Relaxed surfaces of CrVS3 (P21/m)

Miller indices refer to the conventional cell with roughly a = 6.2 Å, b = 3.3 Å, c = 8.3 Å, beta = 105.1°. A slab's termination, or an adsorbate's site, needn't be the most stable one. Unless it was free, the lattice is the bulk crystal's, which may come from another functional.

A (10-1) slab (4 Cr, 12 S and 4 V atoms), relaxed in r2SCAN:
20
Lattice="3.4743 0 0 0 9.1362 0 0 0 23.4148" pbc="T T F"
S 2.606 5.503 7.324
S 0.869 8.55 7.513
Cr 0.869 3.937 7.811
S 2.606 2.334 8.003
V 0.869 6.659 8.802
V 2.606 0.006 9
S 0.869 4.366 10.052
S 2.606 7.263 10.29
Cr 2.606 2.789 10.385
S 0.869 1.08 10.616
S 2.606 2.913 12.8
Cr 0.869 1.203 13.031
S 0.869 5.866 13.126
S 2.606 8.763 13.364
V 0.869 3.987 14.416
V 2.606 6.469 14.614
S 0.869 1.659 15.413
Cr 2.606 0.056 15.605
S 2.606 4.579 15.904
S 0.869 7.626 16.093
